Relaxed surfaces of MnIr3 (P63/mmc)

Miller indices refer to the conventional cell with roughly a = 5.5 Å, c = 4.3 Å. A slab's termination, or an adsorbate's site, needn't be the most stable one. Unless it was free, the lattice is the bulk crystal's, which may come from another functional.

A (0001) slab (72 Ir and 24 Mn atoms), relaxed in r2SCAN:
96
Lattice="9.4229 0 0 0 10.8853 0 0 0 25.1533" pbc="T T F"
Mn 1.581 2.726 7.113
Mn 6.293 5.438 7.113
Mn 1.581 8.169 7.113
Mn 6.293 10.88 7.113
Ir 1.588 0.012 7.207
Ir 3.923 1.344 7.2
Ir 8.635 1.377 7.2
Ir 6.299 2.709 7.207
Ir 3.919 4.084 7.212
Ir 8.63 4.08 7.212
Ir 1.588 5.455 7.207
Ir 3.923 6.787 7.2
Ir 8.635 6.82 7.2
Ir 6.299 8.152 7.207
Ir 3.919 9.526 7.212
Ir 8.63 9.523 7.212
Mn 3.147 0.002 9.349
Ir 7.844 0.004 9.329
Ir 5.515 1.35 9.335
Ir 0.803 1.372 9.335
Ir 3.133 2.717 9.329
Mn 7.859 2.72 9.349
Ir 0.798 4.06 9.331
Ir 5.509 4.104 9.331
Mn 3.147 5.444 9.349
Ir 7.844 5.447 9.329
Ir 0.803 6.814 9.335
Ir 5.515 6.792 9.335
Ir 3.133 8.16 9.329
Mn 7.859 8.162 9.349
Ir 0.798 9.503 9.331
Ir 5.509 9.547 9.331
Ir 1.588 0.007 11.491
Mn 6.288 0.003 11.501
Ir 3.919 1.351 11.486
Ir 8.63 1.371 11.486
Mn 1.576 2.719 11.501
Ir 6.3 2.715 11.491
Ir 3.941 4.105 11.485
Ir 8.652 4.059 11.485
Ir 1.588 5.449 11.491
Mn 6.288 5.445 11.501
Ir 3.919 6.793 11.486
Ir 8.63 6.813 11.486
Mn 1.576 8.161 11.501
Ir 6.3 8.157 11.491
Ir 3.941 9.548 11.485
Ir 8.652 9.502 11.485
Mn 3.135 0.003 13.652
Ir 7.835 0.007 13.663
Ir 0.793 1.371 13.667
Ir 5.504 1.351 13.667
Ir 3.123 2.715 13.663
Mn 7.847 2.719 13.652
Ir 0.771 4.059 13.668
Ir 5.482 4.105 13.668
Mn 3.135 5.445 13.652
Ir 7.835 5.449 13.663
Ir 0.793 6.813 13.667
Ir 5.504 6.793 13.667
Ir 3.123 8.157 13.663
Mn 7.847 8.161 13.652
Ir 0.771 9.502 13.668
Ir 5.482 9.548 13.668
Ir 1.579 0.004 15.825
Mn 6.275 0.002 15.804
Ir 3.908 1.35 15.818
Ir 8.62 1.372 15.818
Mn 1.564 2.72 15.804
Ir 6.29 2.717 15.825
Ir 3.914 4.104 15.823
Ir 8.625 4.06 15.823
Ir 1.579 5.447 15.825
Mn 6.275 5.444 15.804
Ir 3.908 6.792 15.818
Ir 8.62 6.814 15.818
Mn 1.564 8.162 15.804
Ir 6.29 8.16 15.825
Ir 3.914 9.547 15.823
Ir 8.625 9.503 15.823
Ir 7.835 0.012 17.946
Ir 3.124 2.709 17.946
Ir 0.793 4.08 17.941
Ir 5.504 4.084 17.941
Ir 7.835 5.455 17.946
Ir 3.124 8.152 17.946
Ir 0.793 9.523 17.941
Ir 5.504 9.526 17.941
Ir 5.5 1.344 17.954
Ir 0.788 1.377 17.954
Mn 7.842 2.726 18.04
Mn 3.13 5.438 18.04
Ir 0.788 6.82 17.954
Ir 5.5 6.787 17.954
Mn 7.842 8.169 18.04
Mn 3.13 10.88 18.04

A (10-10) slab (48 Ir and 16 Mn atoms), relaxed in r2SCAN:
64
Lattice="4.3333 0 0 0 10.8853 0 0 0 31.6358" pbc="T T F"
Mn 1.083 2.74 7.163
Mn 1.083 8.183 7.163
Ir 1.083 0.01 7.344
Ir 1.083 5.453 7.344
Ir 3.25 1.423 7.928
Ir 3.25 4.068 7.916
Ir 3.25 6.866 7.928
Ir 3.25 9.511 7.916
Ir 1.083 1.388 9.558
Ir 1.083 4.053 9.576
Ir 1.083 6.831 9.558
Ir 1.083 9.495 9.576
Mn 3.25 2.726 10.305
Ir 3.25 5.434 10.324
Mn 3.25 8.169 10.305
Ir 3.25 10.876 10.324
Ir 1.083 2.723 11.878
Mn 1.083 5.441 11.897
Ir 1.083 8.166 11.878
Mn 1.083 10.884 11.897
Ir 3.25 4.086 12.649
Ir 3.25 9.528 12.649
Ir 3.25 1.325 12.684
Ir 3.25 6.767 12.684
Ir 1.083 1.339 14.247
Ir 1.083 6.782 14.247
Ir 1.083 4.088 14.26
Ir 1.083 9.531 14.26
Mn 3.25 5.432 15.028
Mn 3.25 10.875 15.028
Ir 3.25 2.733 15.051
Ir 3.25 8.175 15.051
Mn 1.083 2.732 16.608
Ir 1.083 5.431 16.585
Mn 1.083 8.174 16.608
Ir 1.083 10.874 16.585
Ir 3.25 1.382 17.388
Ir 3.25 4.076 17.376
Ir 3.25 6.825 17.388
Ir 3.25 9.518 17.376
Ir 1.083 1.397 18.952
Ir 1.083 4.078 18.987
Ir 1.083 6.839 18.952
Ir 1.083 9.521 18.987
Mn 3.25 2.723 19.739
Mn 3.25 8.165 19.739
Ir 3.25 5.441 19.757
Ir 3.25 10.883 19.757
Ir 1.083 2.73 21.312
Mn 1.083 5.438 21.331
Ir 1.083 8.173 21.312
Mn 1.083 10.88 21.331
Ir 3.25 1.333 22.078
Ir 3.25 4.111 22.06
Ir 3.25 6.776 22.078
Ir 3.25 9.554 22.06
Ir 1.083 1.298 23.707
Ir 1.083 4.096 23.72
Ir 1.083 6.741 23.707
Ir 1.083 9.538 23.72
Ir 3.25 2.711 24.292
Ir 3.25 8.154 24.292
Mn 3.25 5.424 24.473
Mn 3.25 10.866 24.473

A (11-20) slab (24 Ir and 8 Mn atoms, net moment 1.5 μB), relaxed in r2SCAN:
32
Lattice="4.3333 0 0 0 9.4229 0 0 0 25.2129" pbc="T T F"
Ir 3.25 4.021 7.375
Ir 1.083 5.402 7.375
Mn 3.25 1.578 8.492
Mn 1.083 7.844 8.492
Ir 1.083 3.035 8.582
Ir 3.25 6.388 8.582
Ir 1.083 0.74 9.762
Ir 3.25 8.683 9.762
Ir 3.25 3.966 9.979
Ir 1.083 5.457 9.979
Ir 3.25 1.617 11.224
Ir 1.083 7.806 11.224
Mn 1.083 3.149 11.32
Mn 3.25 6.274 11.32
Ir 1.083 0.791 12.553
Ir 3.25 8.631 12.553
Ir 3.25 3.92 12.66
Ir 1.083 5.503 12.66
Mn 3.25 1.562 13.893
Mn 1.083 7.861 13.893
Ir 1.083 3.094 13.989
Ir 3.25 6.329 13.989
Ir 1.083 0.745 15.234
Ir 3.25 8.678 15.234
Ir 3.25 3.972 15.451
Ir 1.083 5.451 15.451
Ir 3.25 1.677 16.631
Ir 1.083 7.746 16.631
Mn 1.083 3.133 16.72
Mn 3.25 6.29 16.72
Ir 1.083 0.691 17.838
Ir 3.25 8.732 17.838

A (10-12) slab (72 Ir and 24 Mn atoms), relaxed in r2SCAN:
96
Lattice="10.3716 0 0 0 10.8853 0 0 0 25.486" pbc="T T F"
Ir 4.543 1.38 7.317
Ir 4.539 4.058 7.338
Ir 4.543 6.822 7.317
Ir 4.539 9.501 7.338
Mn 0.079 2.738 7.528
Mn 0.079 8.181 7.528
Ir 0.118 5.431 7.694
Ir 0.118 10.874 7.694
Mn 6.686 2.728 8.12
Mn 6.686 8.171 8.12
Ir 6.558 0.006 8.178
Ir 6.558 5.448 8.178
Ir 2.196 1.323 8.394
Ir 2.192 4.111 8.422
Ir 2.196 6.766 8.394
Ir 2.192 9.554 8.422
Ir 8.759 1.372 9.035
Ir 8.758 4.068 9.026
Ir 8.759 6.815 9.035
Ir 8.758 9.511 9.026
Mn 4.322 0.002 9.543
Ir 4.327 2.708 9.514
Mn 4.322 5.444 9.543
Ir 4.327 8.151 9.514
Ir 0.584 2.708 10.076
Ir 0.584 8.151 10.076
Mn 0.562 0.011 10.193
Mn 0.562 5.453 10.193
Ir 6.473 1.384 10.459
Ir 6.482 4.058 10.463
Ir 6.473 6.827 10.459
Ir 6.482 9.5 10.463
Ir 2.722 1.355 11.096
Ir 2.703 4.102 11.087
Ir 2.722 6.798 11.096
Ir 2.703 9.544 11.087
Ir 8.617 0.013 11.392
Mn 8.649 2.719 11.4
Ir 8.617 5.456 11.392
Mn 8.649 8.162 11.4
Ir 4.852 0.008 12.113
Mn 4.88 2.72 12.107
Ir 4.852 5.45 12.113
Mn 4.88 8.162 12.107
Ir 0.367 1.351 12.41
Ir 0.375 4.094 12.425
Ir 0.367 6.794 12.41
Ir 0.375 9.536 12.425
Ir 7.043 1.37 13.076
Ir 7.035 4.07 13.061
Ir 7.043 6.813 13.076
Ir 7.035 9.513 13.061
Mn 2.53 0.002 13.379
Ir 2.558 2.714 13.373
Mn 2.53 5.444 13.379
Ir 2.558 8.156 13.373
Mn 9.132 0.002 14.086
Ir 9.165 2.708 14.094
Mn 9.132 5.445 14.086
Ir 9.165 8.151 14.094
Ir 4.688 1.366 14.39
Ir 4.707 4.062 14.399
Ir 4.688 6.809 14.39
Ir 4.707 9.505 14.399
Ir 0.937 1.337 15.027
Ir 0.928 4.106 15.023
Ir 0.937 6.78 15.027
Ir 0.928 9.549 15.023
Mn 6.848 2.711 15.293
Mn 6.848 8.153 15.293
Ir 6.826 0.013 15.41
Ir 6.826 5.456 15.41
Mn 3.088 2.72 15.943
Mn 3.088 8.162 15.943
Ir 3.083 0.013 15.972
Ir 3.083 5.456 15.972
Ir 9.023 1.349 16.451
Ir 9.024 4.096 16.46
Ir 9.023 6.792 16.451
Ir 9.024 9.538 16.46
Ir 5.214 1.398 17.092
Ir 5.218 4.053 17.064
Ir 5.214 6.841 17.092
Ir 5.218 9.495 17.064
Ir 0.852 2.716 17.308
Ir 0.852 8.158 17.308
Mn 0.724 5.436 17.366
Mn 0.724 10.878 17.366
Ir 7.292 2.733 17.792
Ir 7.292 8.176 17.792
Mn 7.331 5.426 17.958
Mn 7.331 10.869 17.958
Ir 2.871 4.106 18.148
Ir 2.871 9.548 18.148
Ir 2.867 1.342 18.169
Ir 2.867 6.784 18.169
